Relaxed surfaces of Ca2SnO4 (Pbam)

Miller indices refer to the conventional cell with roughly a = 5.7 Å, b = 9.7 Å, c = 3.3 Å. A slab's termination, or an adsorbate's site, needn't be the most stable one. Unless it was free, the lattice is the bulk crystal's, which may come from another functional.

A (111) slab with H added as an adsorbate (12 Ca, 1 H, 24 O and 6 Sn atoms), relaxed in RPBE with the first 23 atoms held:
43
Lattice="6.7341 0 0 1.648 10.3721 0 0 0 22.3994" pbc="T T F"
O 1.722 2.864 6.263
O 4.623 4.267 6.585
Ca 2.879 8.092 6.628
Ca 6.195 2.639 6.747
O 2.005 10.147 6.724
O 7.384 7.659 6.98
O 4.463 1.081 7.303
Sn 2.695 4.273 7.28
Sn 6.867 9.595 7.397
Ca 5.629 6.143 7.479
Ca 2.131 0.981 7.613
O 4.828 8.834 7.717
O 3.176 6.197 7.933
O 7.391 4.758 8.189
O 6.912 1.903 8.95
O 2.927 3.318 9.131
Ca 1.298 6.942 9.314
O 7.084 9.414 9.472
Ca 4.618 1.78 9.62
O 5.738 6.81 9.841
Sn 0.895 3.57 9.95
Sn 5.086 8.756 9.95
O 2.786 0.33 10.058
Ca 3.921 5.338 10.277
O 3.091 8.088 10.415
Ca 0.487 0.165 10.556
O 5.635 3.819 10.891
O 1.614 5.253 10.956
O 5.285 0.865 11.816
O 1.2 2.466 11.76
Ca 6.391 6.245 12.199
O 5.342 8.645 12.179
Ca 2.894 0.986 12.418
Sn 3.296 7.922 12.492
O 4.071 6.057 12.604
Sn 5.856 2.697 12.704
O 2.784 9.869 12.878
Ca 2.4 4.499 13.107
O 1.421 7.402 13.153
Ca 7.297 9.469 13.265
O 3.894 2.849 13.38
O 6.871 4.499 13.819
H 6.407 4.558 14.668

A (111) slab with H added as an adsorbate (12 Ca, 1 H, 24 O and 6 Sn atoms), relaxed in RPBE with the first 23 atoms held:
43
Lattice="6.7341 0 0 1.648 10.3721 0 0 0 22.3994" pbc="T T F"
O 1.722 2.864 6.263
O 4.623 4.267 6.585
Ca 2.879 8.092 6.628
Ca 6.195 2.639 6.747
O 2.005 10.147 6.724
O 7.384 7.659 6.98
O 4.463 1.081 7.303
Sn 2.695 4.273 7.28
Sn 6.867 9.595 7.397
Ca 5.629 6.143 7.479
Ca 2.131 0.981 7.613
O 4.828 8.834 7.717
O 3.176 6.197 7.933
O 7.391 4.758 8.189
O 6.912 1.903 8.95
O 2.927 3.318 9.131
Ca 1.298 6.942 9.314
O 7.084 9.414 9.472
Ca 4.618 1.78 9.62
O 5.738 6.81 9.841
Sn 0.895 3.57 9.95
Sn 5.086 8.756 9.95
O 2.786 0.33 10.058
Ca 3.919 5.324 10.284
O 3.086 8.098 10.413
Ca 0.491 0.172 10.554
O 5.629 3.781 10.894
O 1.619 5.241 10.948
O 1.25 2.391 11.7
O 5.253 0.948 11.917
O 5.322 8.681 12.199
Ca 6.355 6.169 12.266
Ca 2.892 0.934 12.453
Sn 3.29 7.92 12.485
O 4.046 6.052 12.583
Sn 6.102 2.756 12.73
O 2.751 9.864 12.861
Ca 2.266 4.659 13.197
O 1.435 7.354 13.185
Ca 7.29 9.437 13.276
O 6.811 4.417 13.677
O 3.605 2.783 13.776
H 4.005 2.813 14.659

A (111) slab with H added as an adsorbate (12 Ca, 1 H, 24 O and 6 Sn atoms, net moment 1 μB), relaxed in RPBE with the first 23 atoms held:
43
Lattice="6.7341 0 0 1.648 10.3721 0 0 0 22.3994" pbc="T T F"
O 1.722 2.864 6.263
O 4.623 4.267 6.585
Ca 2.879 8.092 6.628
Ca 6.195 2.639 6.747
O 2.005 10.147 6.724
O 7.384 7.659 6.98
O 4.463 1.081 7.303
Sn 2.695 4.273 7.28
Sn 6.867 9.595 7.397
Ca 5.629 6.143 7.479
Ca 2.131 0.981 7.613
O 4.828 8.834 7.717
O 3.176 6.197 7.933
O 7.391 4.758 8.189
O 6.912 1.903 8.95
O 2.927 3.318 9.131
Ca 1.298 6.942 9.314
O 7.084 9.414 9.472
Ca 4.618 1.78 9.62
O 5.738 6.81 9.841
Sn 0.895 3.57 9.95
Sn 5.086 8.756 9.95
O 2.786 0.33 10.058
Ca 3.922 5.316 10.294
O 3.086 8.099 10.411
Ca 0.493 0.178 10.555
O 5.637 3.779 10.902
O 1.625 5.238 10.946
O 1.255 2.383 11.686
O 5.245 0.949 11.9
O 5.322 8.678 12.196
Ca 6.36 6.171 12.261
Ca 2.891 0.945 12.459
Sn 3.291 7.923 12.481
O 4.047 6.059 12.591
Sn 6.14 2.744 12.746
O 2.752 9.864 12.856
Ca 2.275 4.66 13.224
O 1.436 7.367 13.179
Ca 7.287 9.447 13.265
O 6.821 4.439 13.667
O 3.456 2.742 13.858
H 3.946 2.773 14.693

A (111) slab (12 Ca, 24 O and 6 Sn atoms), relaxed in RPBE with the first 23 atoms held:
42
Lattice="6.7341 0 0 1.648 10.3721 0 0 0 22.3994" pbc="T T F"
O 1.722 2.864 6.263
O 4.623 4.267 6.585
Ca 2.879 8.092 6.628
Ca 6.195 2.639 6.747
O 2.005 10.147 6.724
O 7.384 7.659 6.98
O 4.463 1.081 7.303
Sn 2.695 4.273 7.28
Sn 6.867 9.595 7.397
Ca 5.629 6.143 7.479
Ca 2.131 0.981 7.613
O 4.828 8.834 7.717
O 3.176 6.197 7.933
O 7.391 4.758 8.189
O 6.912 1.903 8.95
O 2.927 3.318 9.131
Ca 1.298 6.942 9.314
O 7.084 9.414 9.472
Ca 4.618 1.78 9.62
O 5.738 6.81 9.841
Sn 0.895 3.57 9.95
Sn 5.086 8.756 9.95
O 2.786 0.33 10.058
Ca 3.905 5.359 10.28
O 3.087 8.098 10.427
Ca 0.492 0.197 10.586
O 5.597 3.822 10.767
O 1.611 5.237 10.95
O 1.131 2.381 11.71
O 5.348 0.942 11.967
O 5.343 8.677 12.182
Ca 6.391 6.158 12.286
Ca 2.894 0.997 12.42
Sn 3.304 7.917 12.502
Sn 5.828 2.866 12.619
O 4.061 6.059 12.597
O 2.787 9.852 12.92
Ca 2.327 4.502 13.153
O 1.431 7.364 13.174
O 3.899 2.872 13.313
Ca 7.292 9.418 13.271
O 6.801 4.275 13.637
